Relaxed crystal structures

Tl3Cu3Ta2S8 (C2), relaxed in r2SCAN+rVV10:
{"group": "C2", "cell": {"a": 19.234, "b": 5.514, "c": 7.237, "beta": 96.32}, "sites": [["Tl", "2a", 0, 0, 0], ["Tl", "4c", 0.1785, 0.509, 0.2071], ["Cu", "2b", 0, 0.7469, 0.5], ["Cu", "4c", 0.1263, 0.2452, 0.6808], ["Ta", "4c", 0.1317, 0.7449, 0.6911], ["S", "4c", 0.0383, 0.5093, 0.7563], ["S", "4c", 0.0945, 0.9798, 0.436], ["S", "4c", 0.1663, 1.0015, 0.9319], ["S", "4c", 0.2191, 0.4917, 0.6293]]}

K2TlTaS4 (I-42m), relaxed in r2SCAN+rVV10:
{"group": "I-42m", "cell": {"a": 7.66, "c": 7.663}, "sites": [["Ta", "2a", 0, 0, 0], ["Tl", "2b", 0, 0, 0.5], ["K", "4c", 0, 0.5, 0], ["S", "8i", 0.1694, 0.1694, 0.177]]}

Cs2TlTaS4 (I-42m), relaxed in r2SCAN+rVV10:
{"group": "I-42m", "cell": {"a": 8.315, "c": 7.68}, "sites": [["Ta", "2a", 0, 0, 0], ["Tl", "2b", 0, 0, 0.5], ["Cs", "4c", 0, 0.5, 0], ["S", "8i", 0.1547, 0.1547, 0.1793]]}

Cs2TlTaS4 (P21212), relaxed in r2SCAN+rVV10:
{"group": "P2_12_12", "cell": {"a": 7.693, "b": 8.1, "c": 8.491}, "sites": [["Cs", "2a", 0, 0, 0.1679], ["Cs", "2b", 0, 0.5, 0.7642], ["Tl", "2a", 0, 0, 0.6513], ["Ta", "2b", 0, 0.5, 0.2689], ["S", "4c", 0.1488, 0.6842, 0.4204], ["S", "4c", 0.2029, 0.3685, 0.1185]]}

Rb2TlTaS4 (I-42m), relaxed in r2SCAN+rVV10:
{"group": "I-42m", "cell": {"a": 7.953, "c": 7.653}, "sites": [["Ta", "2a", 0, 0, 0], ["Tl", "2b", 0, 0, 0.5], ["Rb", "4c", 0, 0.5, 0], ["S", "8i", 0.1625, 0.1625, 0.1788]]}

Rb2TlTaS4 (Ama2), relaxed in r2SCAN+rVV10:
{"group": "Ama2", "cell": {"a": 11.017, "b": 11.075, "c": 7.96}, "sites": [["Tl", "4a", 0, 0, 0], ["Rb", "4a", 0, 0, 0.4828], ["Rb", "4b", 0.25, 0.2572, 0.4956], ["Ta", "4b", 0.25, 0.2387, -0.0056], ["S", "4b", 0.25, 0.0707, 0.1624], ["S", "4b", 0.25, 0.4095, 0.1515], ["S", "8c", 0.079, 0.2321, 0.8323]]}

Cs2TlTaS4 (Cmc21), relaxed in r2SCAN:
{"group": "Cmc2_1", "cell": {"a": 12.15, "b": 11.727, "c": 7.785}, "sites": [["Cs", "8b", 0.2776, 0.0241, 0], ["Tl", "4a", 0, 0.1958, 0.4959], ["Ta", "4a", 0, 0.2429, -0.0134], ["S", "4a", 0, 0.3825, 0.1908], ["S", "4a", 0, 0.0742, 0.1316], ["S", "8b", 0.1503, 0.2555, 0.8114]]}

Cs2TlTaS4 (Cmc21), relaxed in r2SCAN+rVV10:
{"group": "Cmc2_1", "cell": {"a": 11.881, "b": 11.64, "c": 7.689}, "sites": [["Cs", "8b", 0.2751, 0.0203, 0], ["Tl", "4a", 0, 0.2001, 0.4949], ["Ta", "4a", 0, 0.2429, -0.0115], ["S", "4a", 0, 0.3841, 0.1944], ["S", "4a", 0, 0.074, 0.1375], ["S", "8b", 0.1535, 0.2547, 0.8112]]}

K2TlTaS4 (Ama2), relaxed in r2SCAN+rVV10:
{"group": "Ama2", "cell": {"a": 10.826, "b": 10.849, "c": 7.66}, "sites": [["Tl", "4a", 0, 0, 0], ["K", "4a", 0, 0, 0.4937], ["K", "4b", 0.25, 0.2587, 0.4991], ["Ta", "4b", 0.25, 0.2495, -0.0011], ["S", "4b", 0.25, 0.0774, 0.1716], ["S", "4b", 0.25, 0.4232, 0.1651], ["S", "8c", 0.0766, 0.2434, 0.8294]]}

Cs2TlTaS4 (Aem2), relaxed in r2SCAN+rVV10:
{"group": "Aem2", "cell": {"a": 11.395, "b": 10.926, "c": 8.517}, "sites": [["Tl", "4a", 0, 0, 0.05], ["Cs", "4b", 0.5, 0, 0.822], ["Cs", "4c", 0.248, 0.25, 0.4752], ["Ta", "4c", 0.2339, 0.25, -0.0313], ["S", "4c", 0.0865, 0.25, 0.1473], ["S", "4c", 0.4169, 0.25, 0.0828], ["S", "8d", 0.2099, 0.0777, 0.822]]}
